Relaxed structures from a DFT study of Co substituting for Si at the coincidence interface of B20 CoSi(001) with O-terminated α-quartz SiO2(0001)

They can include metastable forms and reference structures, such as a clean host or a free molecule. Learned potentials proposed many of the starting structures, and made any amorphous part.

A periodic cell (Co82O84Si115, net moment 25.8 μB), relaxed in r2SCAN with the first 53 atoms held:
281
Lattice="8.7644 0 0 -4.3822 17.5288 0 0.4487 0.4788 22.386" pbc="T T T"
Si 4.961 2.106 0.055
Si 5.24 7.024 0.192
Co 1.742 8.999 0.379
Si 0.798 11.449 0.407
Si 0.875 2.585 0.453
Si -3.545 15.672 0.505
Si 0.904 15.664 0.513
Co 1.72 0.313 0.612
Co 6.08 4.742 0.554
Co 1.71 4.808 0.555
Si 0.775 6.864 0.585
Co 6.117 9.206 0.722
Co 1.696 13.531 0.729
Co 6.09 0.322 0.773
Co -2.66 13.545 0.801
Si -0.496 4.602 1.247
Si 8.269 0.207 1.279
Si -0.508 8.976 1.32
Si 3.877 13.313 1.329
Si 3.868 0.141 1.441
Co 3.057 2.437 1.383
Si 3.843 4.599 1.356
Co -1.408 6.84 1.446
Co 3.075 6.915 1.446
Si 3.875 9.056 1.356
Co -1.292 11.284 1.366
Si -0.504 13.457 1.439
Co 7.423 2.461 1.516
Co 2.893 11.208 1.535
Co -1.381 15.606 1.588
Co 3.031 15.618 1.562
Si 5.923 9.866 20.24
Si 1.779 1.91 20.289
Si 1.935 6.838 20.293
Si 1.665 12.05 20.29
Si -2.712 14.77 20.303
Si 1.408 17.558 20.334
Si 5.902 5.007 20.362
O 5.599 11.293 20.96
O 2.257 5.487 21.055
O 2.32 0.68 21.152
O 5.605 1.396 21.216
O 0.958 2.953 21.24
O -2.026 13.551 21.185
O 5.63 6.295 21.336
O 5.339 15.816 21.296
O 1.158 16.252 21.252
O 1.503 8 21.426
O 6.083 8.739 21.401
O 1.635 10.843 21.438
O 1.351 13.187 21.415
O 6.093 3.86 21.544
Si -2.283 12.115 22.076
Co 0.811 1.54 2.711
Si 1.7 3.792 2.695
Si 6.041 3.768 2.702
Co 0.811 5.928 2.722
Co 5.186 5.922 2.679
Si 1.684 8.169 2.703
Si 6.037 8.155 2.737
Co 0.771 10.282 2.666
Co 5.186 1.561 2.781
Co 5.179 10.328 2.793
Si -2.745 12.504 2.766
Si 1.656 12.554 2.8
Co 5.145 14.699 2.811
Si -2.723 16.939 2.789
Si 1.682 16.929 2.806
Co 0.781 14.702 2.859
Si -1.339 5.949 3.534
Si 3.057 5.966 3.539
Si -1.369 10.34 3.534
Si 3.039 1.591 3.56
Si 7.441 1.59 3.575
Co -0.416 3.715 3.619
Co 3.923 3.705 3.619
Co -0.439 8.104 3.622
Co 3.94 8.103 3.635
Si 3.032 10.34 3.583
Si 3.029 14.726 3.626
Co -0.449 12.459 3.695
Co 3.9 12.49 3.704
Si -1.363 14.733 3.65
Co -0.44 16.87 3.723
Co 3.936 16.868 3.722
Co 1.735 0.287 4.941
Co 6.139 0.276 4.939
Co 1.752 4.638 4.875
Co 6.13 4.625 4.882
Si 0.866 6.772 4.935
Si 5.249 6.759 4.927
Co 1.717 9.029 4.88
Co 6.086 9.018 4.898
Co -2.666 13.399 4.928
Si 0.867 2.41 4.958
Si 5.245 2.415 4.96
Si 0.835 11.141 4.992
Si 5.23 11.163 4.985
Co 1.722 13.418 4.977
Si -3.534 15.553 5.031
Si 0.831 15.555 5.069
Si -0.498 4.606 5.733
Si 3.881 4.592 5.745
Co 3.005 2.437 5.836
Co 7.379 2.449 5.836
Co -1.381 6.819 5.778
Co 3 6.827 5.802
Si -0.539 8.979 5.757
Si 3.851 8.958 5.775
Co -1.403 11.218 5.843
Si 3.857 13.342 5.837
Si -0.541 13.364 5.843
Si 3.844 0.205 5.864
Si 8.25 0.214 5.855
Co 2.945 11.228 5.862
Co -1.412 15.635 5.878
Co 2.946 15.643 5.917
Co 0.774 1.545 7.093
Co 5.206 1.514 7.069
Si 1.704 3.764 7.122
Co 0.83 5.903 7.087
Co 5.19 5.905 7.072
Si 6.049 8.134 7.108
Co 0.801 10.234 7.1
Co 5.135 10.272 7.101
Co 5.104 14.691 7.139
Si 6.081 3.738 7.195
Si 1.686 8.125 7.153
Si -2.741 12.528 7.196
Co 0.808 14.653 7.196
Si -2.715 16.915 7.315
Si 1.643 12.458 7.405
Si 1.666 16.945 7.366
Co -0.405 3.773 7.934
Si 3.04 5.955 7.941
Si 7.462 5.997 7.939
Si -1.452 14.687 7.91
Si 3.175 1.626 8.025
Si 7.379 1.564 7.988
Co 3.939 3.746 7.952
Co -0.457 8.091 7.954
Si 2.987 10.281 7.963
Si -1.268 10.402 8.033
Co 3.899 12.431 7.996
Si 2.986 14.659 7.995
Co 3.893 8.066 8.056
Co -0.555 12.586 8.065
Co -0.471 16.837 8.203
Co 3.918 16.926 8.159
Co 6.187 4.72 9.223
Co 6.125 9.045 9.179
Co 1.738 0.568 9.276
Co 1.717 4.642 9.289
Si 5.32 6.818 9.342
Co 1.74 8.927 9.389
Co -2.787 13.328 9.351
Si 0.754 2.514 9.548
Si 0.821 6.808 9.453
Co 0.63 11.112 9.514
Si 5.212 11.102 9.459
Co -2.601 15.783 9.536
Co 1.686 15.94 9.519
Co 5.709 0.686 9.618
Co 1.938 13.371 9.602
Co -0.267 14.533 9.794
Co 7.266 2.659 9.892
Si 4.069 4.741 9.928
Co 4.011 15.112 9.907
Si -0.523 9.089 10.03
Co 2.928 11.086 10.013
Si 8.228 0.412 10.243
Co 3.135 2.521 10.217
Si -0.497 4.729 10.214
Co 2.977 6.698 10.235
Co -1.319 6.981 10.154
Si 4.002 9.043 10.159
Si -1.08 12.391 10.425
Si -0.772 17.511 10.44
Si 4.082 12.927 10.618
Si 5.804 2.095 11.413
Si 1.927 5.119 11.439
Si 1.632 14.682 11.378
Si 1.636 10.037 11.469
O 4.039 8.064 11.58
O 0.246 4.961 11.925
O 3.996 17.696 11.877
O 4.33 2.729 11.969
O 7.133 6.78 12.024
O -1.308 12.08 12.035
O -1.059 17.073 12.03
O 4.309 12.75 12.25
O 0.181 14.829 12.164
O 0.181 9.965 12.278
O 2.639 14.739 12.66
O 2.589 4.503 12.791
O 2.529 9.711 12.824
O 6.554 1.822 12.853
Si -0.653 5.991 12.967
Si 3.657 8.597 13.094
Si -0.543 11.152 13.119
Si -0.435 16.022 13.098
Si 7.933 1.008 13.188
Si 3.708 3.46 13.313
Si 3.699 13.737 13.365
O 0.363 2.001 13.662
O 0.506 6.865 13.675
O 4.926 9.27 13.791
O 0.536 12.065 13.899
O 0.68 16.822 13.936
O 7.414 5.015 14.047
O 3.063 7.408 14.013
O 4.839 14.668 13.976
O 4.856 4.264 14.071
O -1.43 15.301 14.133
O 2.964 2.352 14.205
O -1.501 10.405 14.153
O 3.19 17.536 14.401
O 2.997 12.854 14.509
Si 1.494 2.042 14.828
Si 1.665 7.07 14.777
Si 6.057 9.637 14.873
Si 6.171 4.558 14.967
Si -2.657 14.653 14.951
Si 1.62 12.256 15.084
Si 1.792 17.086 15.075
O 1.546 0.589 15.505
O -2.385 13.143 15.486
O 1.856 5.722 15.626
O 6.563 8.268 15.57
O 6.56 3.203 15.742
O 1.24 8.289 15.742
O 1.96 10.835 15.753
O 1.158 3.186 15.913
O 2.088 15.708 15.853
O 5.815 5.747 15.999
O 5.496 10.661 15.991
O 5.645 0.726 16.067
O 1.033 13.293 16.181
O -3.004 15.557 16.231
Si 5.87 12.102 16.629
Si 1.447 4.572 16.686
Si 6.091 7.184 16.677
Si 1.482 9.593 16.653
Si -3.021 17.087 16.729
Si 5.994 2.124 16.812
Si 1.469 14.671 16.921
O 4.705 7.688 17.334
O 4.513 12.618 17.331
O 0.094 9.99 17.375
O 4.666 2.725 17.499
O 0.087 4.966 17.465
O 4.329 17.304 17.48
O 0.155 15.338 17.562
O 2.69 4.448 17.703
O 2.627 9.298 17.742
O -1.698 11.927 17.714
O -1.731 17.276 17.676
O 7.251 7.045 17.794
O 7.155 1.892 17.904
O 2.606 14.348 18.026
Si 3.815 8.464 18.432
Si -0.634 10.952 18.443
Si 3.775 3.593 18.535
Si -0.678 16.371 18.493
Si 8.15 0.817 18.593
Si -0.536 5.992 18.551
Si 3.778 13.369 18.554
O 0.691 1.556 19.142
O 0.341 17.446 19.134
O 4.741 9.527 19.223
O 0.467 11.848 19.227
O 4.755 4.634 19.32
O 0.664 6.778 19.269
O 4.907 14.194 19.337
O 3.208 7.407 19.469
O -1.423 10 19.486
O 3.059 12.268 19.52
O -1.494 15.438 19.515
O 3.045 2.633 19.575
O 7.317 5.177 19.619
O 2.913 17.567 19.724

A periodic cell (Co82O84Si115, net moment 23.4 μB), relaxed in r2SCAN with the first 53 atoms held:
281
Lattice="8.7644 0 0 -4.3822 17.5288 0 0.4487 0.4788 22.386" pbc="T T T"
Si 4.961 2.106 0.055
Si 5.24 7.024 0.192
Co 1.742 8.999 0.379
Si 0.798 11.449 0.407
Si 0.875 2.585 0.453
Si -3.545 15.672 0.505
Si 0.904 15.664 0.513
Co 1.72 0.313 0.612
Co 6.08 4.742 0.554
Co 1.71 4.808 0.555
Si 0.775 6.864 0.585
Co 6.117 9.206 0.722
Co 1.696 13.531 0.729
Co 6.09 0.322 0.773
Co -2.66 13.545 0.801
Si -0.496 4.602 1.247
Si 8.269 0.207 1.279
Si -0.508 8.976 1.32
Si 3.877 13.313 1.329
Si 3.868 0.141 1.441
Co 3.057 2.437 1.383
Si 3.843 4.599 1.356
Co -1.408 6.84 1.446
Co 3.075 6.915 1.446
Si 3.875 9.056 1.356
Co -1.292 11.284 1.366
Si -0.504 13.457 1.439
Co 7.423 2.461 1.516
Co 2.893 11.208 1.535
Co -1.381 15.606 1.588
Co 3.031 15.618 1.562
Si 5.923 9.866 20.24
Si 1.779 1.91 20.289
Si 1.935 6.838 20.293
Si 1.665 12.05 20.29
Si -2.712 14.77 20.303
Si 1.408 17.558 20.334
Si 5.902 5.007 20.362
O 5.599 11.293 20.96
O 2.257 5.487 21.055
O 2.32 0.68 21.152
O 5.605 1.396 21.216
O 0.958 2.953 21.24
O -2.026 13.551 21.185
O 5.63 6.295 21.336
O 5.339 15.816 21.296
O 1.158 16.252 21.252
O 1.503 8 21.426
O 6.083 8.739 21.401
O 1.635 10.843 21.438
O 1.351 13.187 21.415
O 6.093 3.86 21.544
Si -2.283 12.115 22.076
Co 0.812 1.54 2.711
Co 5.191 1.584 2.744
Si 1.704 3.791 2.697
Si 6.044 3.77 2.698
Co 0.814 5.927 2.724
Co 5.183 5.915 2.692
Si 1.689 8.168 2.706
Si 6.04 8.158 2.742
Co 0.774 10.272 2.676
Co 5.181 10.327 2.804
Si -2.742 12.498 2.776
Si 1.652 12.556 2.802
Co 0.802 14.721 2.829
Co 5.146 14.692 2.804
Si -2.721 16.934 2.786
Si 1.679 16.939 2.806
Si -1.329 5.945 3.539
Si 3.054 5.963 3.55
Si -1.367 10.338 3.54
Si 3.051 1.588 3.554
Si 7.434 1.589 3.581
Co -0.413 3.712 3.619
Co 3.937 3.71 3.627
Co -0.43 8.101 3.633
Co 3.943 8.098 3.642
Si 3.039 10.342 3.584
Si -1.349 14.717 3.635
Si 3.033 14.72 3.621
Co -0.468 12.448 3.669
Co 3.91 12.484 3.729
Co -0.456 16.87 3.703
Co 3.939 16.873 3.703
Co 1.735 0.285 4.929
Co 6.147 0.26 4.949
Co 1.75 4.628 4.885
Co 6.118 4.625 4.868
Si 0.868 6.762 4.947
Si 5.245 6.753 4.944
Co 1.725 9.04 4.888
Co 6.091 9.01 4.909
Co -2.66 13.416 4.948
Si 0.87 2.406 4.966
Si 5.247 2.391 4.957
Si 0.84 11.158 4.99
Si 5.244 11.161 5.004
Co 1.74 13.406 4.978
Si -3.534 15.549 5.015
Si 0.851 15.563 5.015
Si -0.502 4.594 5.745
Si 3.859 0.198 5.844
Si 8.255 0.222 5.834
Co 7.381 2.452 5.816
Si 3.877 4.57 5.761
Co -1.381 6.808 5.783
Co 3.004 6.82 5.814
Si -0.532 8.972 5.768
Si 3.862 8.952 5.786
Si -0.513 13.327 5.804
Co 3.01 2.414 5.851
Co -1.387 11.197 5.86
Co 2.956 11.222 5.879
Si 3.836 13.379 5.877
Co -1.41 15.626 5.861
Co 2.982 15.637 5.873
Co 0.791 1.523 7.119
Co 5.211 1.486 7.082
Si 1.699 3.74 7.141
Co 0.834 5.89 7.092
Co 5.186 5.881 7.083
Si 6.056 8.122 7.118
Co 0.829 10.232 7.097
Co 5.147 10.268 7.12
Co 0.775 14.677 7.107
Si 6.089 3.72 7.2
Si 1.696 8.111 7.164
Si -2.704 12.506 7.214
Co 5.176 14.692 7.16
Si -2.707 16.925 7.25
Si 1.685 16.91 7.335
Si 1.676 12.512 7.397
Si 7.463 5.972 7.941
Si -1.37 14.635 7.853
Si 7.389 1.536 7.964
Co 3.942 3.702 7.969
Co -0.415 3.758 7.955
Si 3.035 5.933 7.952
Co -0.445 8.082 7.952
Si 3.005 10.283 7.982
Co 3.944 12.453 8.023
Co 2.901 14.613 8.019
Si 3.161 1.564 8.061
Co 3.905 8.055 8.065
Si -1.238 10.396 8.058
Co -0.51 12.561 8.051
Co 3.906 16.884 8.101
Co -0.478 16.819 8.201
Co 6.171 4.701 9.245
Co 6.139 9.04 9.182
Co 1.706 0.395 9.284
Co 1.716 4.611 9.302
Si 5.313 6.8 9.35
Co 1.752 8.914 9.386
Co -2.725 13.387 9.358
Si 0.697 2.407 9.542
Si 0.825 6.788 9.452
Co 0.688 11.103 9.517
Si 5.257 11.107 9.484
Co 1.727 16.018 9.529
Co 5.474 0.846 9.63
Co 1.888 13.306 9.707
Si -2.466 15.719 9.713
Co 7.185 2.646 9.855
Si 4.04 4.715 9.934
Co -0.395 14.645 9.869
Co 4.097 15.164 9.852
Si -0.515 9.069 10.031
Co 2.98 11.063 10.037
Co -1.324 6.958 10.138
Co 3.036 2.48 10.221
Si -0.494 4.704 10.2
Co 2.975 6.682 10.237
Si 4.028 9.031 10.169
Si 3.295 17.734 10.228
Si -0.89 12.497 10.423
Si -0.809 17.607 10.532
Si 4.1 12.933 10.588
Si 5.736 2.16 11.425
Si 1.897 5.119 11.444
Si 1.616 14.779 11.374
Si 1.602 10.02 11.455
O 4.038 8.052 11.589
O 3.826 17.694 11.811
O 0.213 4.945 11.92
O 4.291 2.825 11.982
O 7.108 6.772 12.013
O -1.247 12.117 11.999
O -1.108 17.153 12.114
O 4.364 12.857 12.218
O 0.167 14.933 12.165
O 0.159 9.944 12.286
O 2.626 14.79 12.657
O 2.543 4.551 12.827
O 2.516 9.719 12.801
O 6.506 1.875 12.855
Si -0.687 5.98 12.958
Si 7.873 1.02 13.149
Si 3.631 8.595 13.092
Si -0.556 11.157 13.102
Si -0.465 16.076 13.144
Si 3.664 3.508 13.342
Si 3.687 13.783 13.35
O 0.35 1.966 13.605
O 0.466 6.849 13.683
O 4.881 9.267 13.82
O 0.516 12.043 13.919
O 7.373 4.999 14.029
O 3.022 7.404 13.996
O 4.8 14.708 14.019
O 0.642 16.856 14.001
O 4.802 4.291 14.132
O -1.564 10.433 14.104
O -1.457 15.307 14.144
O 2.928 2.363 14.193
O 2.984 12.843 14.448
O 3.159 17.562 14.381
Si 1.454 2.04 14.8
Si 1.633 7.071 14.774
Si 6.035 9.648 14.869
Si 6.15 4.566 14.982
Si -2.681 14.667 14.972
Si 1.625 12.254 15.073
Si 1.791 17.101 15.104
O 1.524 0.597 15.499
O -2.404 13.153 15.489
O 1.839 5.735 15.639
O 6.567 8.286 15.565
O 6.55 3.209 15.748
O 1.22 8.305 15.727
O 1.984 10.843 15.756
O 1.106 3.198 15.869
O 2.109 15.716 15.86
O 5.833 5.761 16.016
O 5.494 10.666 16.002
O 5.665 0.728 16.116
O 1.056 13.302 16.17
O -3.005 15.567 16.259
Si 1.48 9.601 16.646
Si 5.861 12.111 16.634
Si 1.423 4.565 16.674
Si 6.101 7.205 16.68
Si -3.029 17.104 16.735
Si 5.998 2.141 16.835
Si 1.474 14.679 16.921
O 4.713 7.704 17.336
O 4.5 12.629 17.328
O 0.092 10.013 17.361
O 4.664 2.734 17.509
O 0.07 4.964 17.462
O 0.15 15.35 17.543
O 4.316 17.325 17.476
O 2.666 4.419 17.689
O 2.616 9.288 17.74
O -1.706 11.942 17.72
O -1.734 17.294 17.677
O 7.262 7.068 17.797
O 7.159 1.927 17.931
O 2.595 14.355 18.041
Si 3.812 8.468 18.433
Si -0.639 10.961 18.44
Si 3.766 3.598 18.54
Si -0.539 5.998 18.548
Si -0.682 16.376 18.485
Si 8.147 0.832 18.598
Si 3.771 13.373 18.558
O 0.696 1.559 19.14
O 0.34 17.443 19.134
O 4.732 9.532 19.23
O 0.463 11.851 19.23
O 4.745 4.643 19.323
O 0.666 6.774 19.267
O 4.904 14.192 19.341
O 3.208 7.405 19.467
O -1.427 10.001 19.476
O 3.058 12.265 19.519
O -1.499 15.437 19.503
O 3.047 2.637 19.585
O 7.312 5.183 19.613
O 2.912 17.571 19.723

A periodic cell (Co82O84Si115, net moment 27.2 μB), relaxed in r2SCAN with the first 53 atoms held:
281
Lattice="8.7644 0 0 -4.3822 17.5288 0 0.4487 0.4788 22.386" pbc="T T T"
Si 4.961 2.106 0.055
Si 5.24 7.024 0.192
Co 1.742 8.999 0.379
Si 0.798 11.449 0.407
Si 0.875 2.585 0.453
Si -3.545 15.672 0.505
Si 0.904 15.664 0.513
Co 1.72 0.313 0.612
Co 6.08 4.742 0.554
Co 1.71 4.808 0.555
Si 0.775 6.864 0.585
Co 6.117 9.206 0.722
Co 1.696 13.531 0.729
Co 6.09 0.322 0.773
Co -2.66 13.545 0.801
Si -0.496 4.602 1.247
Si 8.269 0.207 1.279
Si -0.508 8.976 1.32
Si 3.877 13.313 1.329
Si 3.868 0.141 1.441
Co 3.057 2.437 1.383
Si 3.843 4.599 1.356
Co -1.408 6.84 1.446
Co 3.075 6.915 1.446
Si 3.875 9.056 1.356
Co -1.292 11.284 1.366
Si -0.504 13.457 1.439
Co 7.423 2.461 1.516
Co 2.893 11.208 1.535
Co -1.381 15.606 1.588
Co 3.031 15.618 1.562
Si 5.923 9.866 20.24
Si 1.779 1.91 20.289
Si 1.935 6.838 20.293
Si 1.665 12.05 20.29
Si -2.712 14.77 20.303
Si 1.408 17.558 20.334
Si 5.902 5.007 20.362
O 5.599 11.293 20.96
O 2.257 5.487 21.055
O 2.32 0.68 21.152
O 5.605 1.396 21.216
O 0.958 2.953 21.24
O -2.026 13.551 21.185
O 5.63 6.295 21.336
O 5.339 15.816 21.296
O 1.158 16.252 21.252
O 1.503 8 21.426
O 6.083 8.739 21.401
O 1.635 10.843 21.438
O 1.351 13.187 21.415
O 6.093 3.86 21.544
Si -2.283 12.115 22.076
Co 0.808 1.558 2.697
Si 1.699 3.804 2.69
Si 6.038 3.774 2.688
Co 0.811 5.944 2.729
Co 5.167 5.912 2.711
Si 6.023 8.145 2.742
Si 1.687 8.178 2.712
Co 0.778 10.263 2.686
Co 5.184 1.576 2.755
Co 5.17 10.327 2.807
Si -2.737 12.508 2.778
Si 1.646 12.558 2.803
Co 0.791 14.72 2.84
Co 5.146 14.699 2.802
Si -2.72 16.946 2.779
Si 1.68 16.929 2.803
Si -1.342 5.949 3.53
Si -1.359 10.354 3.529
Si 3.037 1.595 3.557
Si 7.432 1.6 3.578
Co -0.419 3.726 3.615
Co 3.934 3.71 3.627
Si 3.041 5.972 3.552
Si 3.023 10.338 3.59
Si -1.357 14.722 3.638
Si 3.027 14.728 3.621
Co -0.452 8.102 3.657
Co 3.937 8.105 3.657
Co -0.466 12.468 3.679
Co 3.897 12.476 3.712
Co -0.445 16.881 3.704
Co 3.938 16.881 3.702
Co 1.722 0.299 4.926
Co 6.12 0.267 4.923
Co 1.739 4.639 4.884
Co 6.114 4.633 4.867
Si 5.226 6.751 4.946
Co 6.113 9.035 4.908
Co 1.706 9.053 4.92
Co -2.669 13.399 4.947
Si 0.859 2.417 4.964
Si 5.234 2.404 4.971
Si 0.862 6.771 4.953
Si 0.83 11.167 4.991
Si 5.239 11.174 4.997
Co 1.75 13.407 4.986
Si -3.53 15.56 5.002
Si 0.849 15.56 5.038
Si -0.509 4.599 5.749
Si 3.842 0.219 5.843
Si 8.24 0.25 5.819
Co 2.992 2.43 5.845
Co 7.378 2.471 5.8
Si 3.861 4.579 5.765
Co -1.404 6.82 5.784
Co 2.986 6.825 5.822
Si -0.534 8.974 5.792
Si 3.838 8.954 5.799
Si -0.507 13.363 5.793
Si 3.865 13.361 5.839
Co -1.393 15.641 5.834
Co -1.397 11.215 5.889
Co 2.944 11.228 5.885
Co 2.959 15.659 5.885
Co 0.793 1.539 7.116
Co 5.163 1.514 7.092
Si 1.69 3.752 7.143
Co 0.824 5.897 7.09
Co 5.186 5.878 7.079
Si 6.042 8.104 7.134
Co 0.786 10.269 7.125
Co 5.152 10.258 7.094
Co 5.128 14.724 7.122
Si 6.076 3.718 7.207
Si 1.689 8.133 7.183
Si -2.754 12.511 7.239
Co 0.839 14.658 7.182
Si -2.725 16.928 7.238
Si 1.632 16.956 7.33
Si 1.683 12.491 7.408
Si -1.375 14.673 7.803
Si 7.363 1.575 7.939
Co 3.922 3.719 7.971
Co -0.419 3.779 7.961
Si 3.032 5.952 7.96
Si 7.454 5.972 7.955
Co -0.445 8.075 7.963
Si 3.03 10.307 8.006
Co 3.917 12.473 8.033
Co -0.54 12.551 8.019
Si 3.031 14.729 7.974
Si 3.129 1.589 8.074
Co 3.885 8.078 8.083
Si -1.336 10.38 8.068
Co 3.88 16.958 8.055
Co -0.512 16.793 8.276
Co 6.13 8.945 9.198
Co 1.681 0.392 9.297
Co 1.715 4.63 9.301
Co 6.157 4.692 9.252
Co -2.722 13.601 9.282
Si 5.285 6.783 9.37
Co 1.714 8.968 9.392
Si 0.71 2.429 9.529
Si 0.822 6.805 9.472
Co 5.36 11.151 9.515
Co 1.726 15.996 9.487
Co 5.63 0.762 9.632
Co 0.536 11.216 9.567
Co 2.05 13.476 9.557
Si -2.35 15.759 9.723
Co -0.223 14.409 9.782
Co 7.213 2.661 9.861
Si 4.025 4.716 9.943
Co 4.163 15.34 9.871
Si -0.521 9.042 10.043
Co 2.847 11.162 10.03
Co -1.329 6.934 10.15
Si 7.925 0.346 10.223
Co 3.013 2.496 10.242
Si -0.491 4.714 10.213
Co 2.968 6.707 10.249
Si 4.035 9.141 10.173
Si -1.381 12.255 10.415
Si 4.186 12.962 10.49
Si -0.741 17.681 10.516
Si 1.657 14.715 11.346
Si 5.77 2.147 11.418
Si 1.908 5.131 11.453
Si 1.608 10.027 11.469
O 3.996 8.081 11.562
O 3.911 17.711 11.843
O 0.227 4.942 11.933
O 4.308 2.791 11.975
O 7.098 6.746 12.028
O -1.432 12.079 12.064
O 4.375 12.87 12.136
O 0.194 14.827 12.121
O -1.046 17.086 12.054
O 0.13 9.998 12.24
O 2.66 14.799 12.625
O 2.563 4.533 12.82
O 2.477 9.695 12.833
O 6.525 1.859 12.854
Si -0.677 5.974 12.97
Si 3.624 8.591 13.085
Si -0.607 11.16 13.11
Si -0.426 15.996 13.087
Si 7.899 1.026 13.169
Si 3.684 3.489 13.333
Si 3.703 13.756 13.297
O 0.355 1.991 13.636
O 0.48 6.858 13.674
O 4.886 9.272 13.792
O 0.472 12.074 13.886
O 3.041 7.394 14
O 4.808 14.657 14.007
O 0.678 16.773 13.954
O 4.829 4.278 14.108
O 7.399 5.002 14.061
O -1.444 15.253 14.082
O 2.945 2.356 14.197
O -1.521 10.371 14.153
O 2.969 12.8 14.363
O 3.171 17.558 14.389
Si 1.473 2.039 14.816
Si 1.646 7.064 14.771
Si 6.028 9.618 14.871
Si -2.66 14.633 14.942
Si 6.161 4.548 14.985
Si 1.608 12.252 15.024
Si 1.792 17.081 15.08
O 1.528 0.589 15.499
O -2.389 13.123 15.477
O 1.84 5.72 15.627
O 6.535 8.245 15.557
O 6.554 3.183 15.739
O 1.233 8.289 15.734
O 1.943 10.838 15.713
O 1.134 3.185 15.898
O 2.126 15.722 15.873
O 5.82 5.724 16.035
O 5.485 10.645 15.997
O 5.623 0.716 16.064
O 1.076 13.309 16.131
O -2.968 15.553 16.219
Si 1.483 9.601 16.632
Si 5.867 12.088 16.626
Si 1.438 4.564 16.681
Si 6.087 7.174 16.686
Si -3.008 17.081 16.724
Si 5.99 2.108 16.813
Si 1.486 14.67 16.913
O 4.705 7.681 17.345
O 4.511 12.616 17.325
O 0.103 9.994 17.372
O 4.674 2.717 17.512
O 0.085 4.96 17.47
O 0.161 15.324 17.55
O 4.348 17.279 17.493
O 2.689 4.431 17.687
O 2.641 9.314 17.712
O -1.699 11.92 17.709
O -1.711 17.277 17.659
O 7.26 7.054 17.793
O 7.163 1.865 17.889
O 2.603 14.334 18.033
Si 3.812 8.474 18.426
Si -0.631 10.95 18.441
Si 3.776 3.591 18.535
Si -0.67 16.362 18.482
Si 8.159 0.801 18.592
Si -0.536 5.992 18.551
Si 3.78 13.36 18.557
O 0.694 1.554 19.139
O 0.349 17.435 19.128
O 4.74 9.532 19.221
O 0.466 11.85 19.226
O 4.751 4.636 19.322
O 0.663 6.776 19.271
O 4.908 14.185 19.339
O 3.196 7.423 19.464
O -1.422 10 19.486
O 3.062 12.258 19.522
O -1.499 15.436 19.502
O 3.044 2.636 19.578
O 7.314 5.178 19.614
O 2.916 17.564 19.729
